Relaxed surfaces of TiAl5 (Cmmm)

Miller indices refer to the conventional cell with roughly a = 4.0 Å, b = 12.5 Å, c = 3.9 Å. A slab's termination, or an adsorbate's site, needn't be the most stable one. Unless it was free, the lattice is the bulk crystal's, which may come from another functional.

A (131) slab with Al12 beyond the crystal's formula (27 Al and 3 Ti atoms), relaxed in r2SCAN:
30
Lattice="5.5136 0 0 1.3195 7.4764 0 0 0 23.9535" pbc="T T F"
Al 1.464 4.577 7.195
Al 2.85 2.126 7.327
Al 4.223 4.543 7.265
Al 5.571 7.088 7.302
Al 5.592 2.115 7.375
Al 2.802 7.101 7.357
Al 1.463 2.965 9.632
Al 2.835 5.405 9.588
Al 5.58 5.457 9.635
Al 0.098 0.496 9.674
Al 2.839 0.492 9.679
Ti 4.219 2.946 9.787
Al 1.445 6.353 11.942
Ti 1.477 1.378 11.977
Al 4.233 1.378 11.977
Al 5.605 3.848 12
Al 2.827 3.881 12.012
Al 4.182 6.385 11.953
Ti 5.568 7.287 14.167
Al 2.855 2.261 14.28
Al 5.628 2.265 14.275
Al 4.206 4.777 14.319
Al 2.809 7.268 14.321
Al 1.437 4.828 14.365
Al 2.875 0.642 16.579
Al 5.617 0.631 16.627
Al 1.471 3.132 16.596
Al 4.216 3.146 16.651
Al 5.563 5.69 16.689
Al 2.809 5.657 16.759

A (131) slab with Al12 beyond the crystal's formula (52 Al and 8 Ti atoms), relaxed in r2SCAN:
60
Lattice="5.5136 0 0 2.6389 14.9527 0 0 0 23.9535" pbc="T T F"
Al 4.207 4.524 7.237
Al 2.792 11.995 7.161
Al 5.54 11.989 7.229
Al 2.833 2.091 7.33
Al 5.579 7.018 7.289
Al 4.174 9.536 7.31
Al 6.888 14.578 7.289
Al 5.604 2.125 7.354
Al 2.778 7.032 7.389
Al 6.911 9.534 7.364
Al 4.126 14.536 7.376
Ti 1.442 4.526 7.555
Al 2.767 10.437 9.601
Al 4.142 12.87 9.552
Al 6.885 12.921 9.613
Al 0.097 0.499 9.667
Al 2.844 0.497 9.669
Al 1.471 2.928 9.708
Al 2.848 5.403 9.672
Al 5.585 5.455 9.718
Al 1.411 7.988 9.679
Al 4.154 7.951 9.669
Ti 4.23 2.967 9.755
Ti 5.515 10.414 9.752
Al 6.92 11.313 11.943
Al 2.747 13.843 11.91
Al 5.502 13.88 11.92
Ti 1.477 1.378 11.977
Al 4.233 1.378 11.977
Al 5.604 3.829 12.034
Al 2.845 3.867 12.044
Al 1.438 6.36 11.987
Al 4.186 6.396 12.011
Ti 2.796 8.855 11.977
Al 5.553 8.855 11.977
Al 4.154 11.349 11.966
Ti 5.59 7.295 14.201
Al 5.52 12.255 14.235
Ti 6.876 14.743 14.199
Al 4.121 14.781 14.246
Al 2.856 2.258 14.287
Al 5.623 2.26 14.285
Al 4.221 4.788 14.341
Al 4.182 9.722 14.274
Al 6.952 9.759 14.285
Al 2.744 12.306 14.281
Al 1.451 4.839 14.401
Al 2.825 7.273 14.353
Ti 4.15 13.184 16.399
Al 2.863 0.632 16.6
Al 0.12 0.666 16.624
Al 1.466 3.174 16.578
Al 4.195 8.176 16.59
Al 6.931 8.173 16.643
Al 2.814 10.677 16.565
Al 4.218 3.132 16.664
Al 5.566 5.72 16.725
Al 5.527 10.691 16.665
Al 6.899 13.186 16.716
Al 2.8 5.715 16.792

A (131) slab (25 Al and 5 Ti atoms), relaxed in r2SCAN:
30
Lattice="5.5136 0 0 1.3195 7.4764 0 0 0 23.9535" pbc="T T F"
Al 4.206 4.508 7.209
Al 2.835 2.064 7.29
Al 5.607 2.095 7.325
Al 5.575 7.057 7.257
Al 2.77 7.031 7.389
Ti 1.438 4.516 7.526
Al 2.83 5.406 9.637
Al 2.842 0.487 9.656
Al 5.604 0.526 9.666
Al 1.459 2.928 9.684
Ti 4.21 2.972 9.737
Al 5.577 5.451 9.69
Al 1.426 6.369 11.947
Ti 1.477 1.378 11.977
Al 4.233 1.378 11.977
Al 5.602 3.819 11.989
Al 2.847 3.864 12.007
Al 4.184 6.414 11.965
Ti 5.576 7.261 14.216
Al 2.863 2.231 14.288
Al 5.625 2.269 14.297
Al 1.443 4.827 14.316
Al 4.209 4.783 14.264
Al 2.814 7.305 14.269
Ti 2.835 5.718 16.427
Al 2.859 0.662 16.629
Al 1.502 3.202 16.564
Al 5.632 0.693 16.663
Al 4.211 3.176 16.697
Al 5.58 5.726 16.744
